Relaxed point defects in PmB6 (Pm-3m)

Each is one defect in a periodic cell, named by the atoms that it adds and removes. Nearby atoms may have rearranged, and its site needn't be the most stable one. Unless it was free, the lattice is the bulk crystal's, which may come from another functional.

One interstitial H atom (B48HPm8), relaxed in r2SCAN with the lattice free:
57
Lattice="-8.2672 0 0 0 0 8.2301 8.2672 8.2672 8.2301" pbc="T T T"
Pm 0.006 0.022 0.024
H 0.006 0.022 2.039
B -6.158 0.853 2.039
B -2.097 0.853 2.039
B -2.055 2.084 3.271
B 2.068 2.084 3.271
Pm -4.127 0.022 4.102
Pm 0.006 0.022 4.054
Pm 4.14 4.155 4.145
B -2.064 2.092 4.918
B 2.077 2.092 4.918
B -6.193 0.848 6.154
B -2.062 0.848 6.154
B -4.953 2.087 6.154
B -3.302 2.087 6.154
B -0.82 2.09 6.154
B 0.833 2.09 6.154
B -2.059 3.33 6.154
B 2.072 3.33 6.154
B -2.059 4.981 6.154
B 2.072 4.981 6.154
B -2.064 2.092 7.389
B 2.077 2.092 7.389
B 2.077 6.219 7.389
B 6.203 6.219 7.389
Pm -4.127 0.022 8.206
Pm 0.006 4.155 8.206
Pm 4.14 4.155 8.162
B -2.055 2.084 9.036
B 2.068 2.084 9.036
B 2.068 6.227 9.036
B 6.212 6.227 9.036
B -4.95 2.104 10.269
B -3.305 2.104 10.269
B -0.825 2.125 10.269
B 0.837 2.125 10.269
B -2.076 3.333 10.269
B 2.088 3.333 10.269
B -2.076 4.978 10.269
B 2.088 4.978 10.269
B -0.825 6.186 10.269
B 0.837 6.186 10.269
B 3.318 6.207 10.269
B 4.962 6.207 10.269
B 2.109 7.458 10.269
B 6.17 7.458 10.269
B 2.068 6.227 11.501
B 6.212 6.227 11.501
Pm 0.006 4.155 12.332
B 2.077 6.219 13.148
B 6.203 6.219 13.148
B -0.82 6.221 14.384
B 0.833 6.221 14.384
B 3.314 6.223 14.384
B 4.965 6.223 14.384
B 2.075 7.462 14.384
B 6.205 7.462 14.384
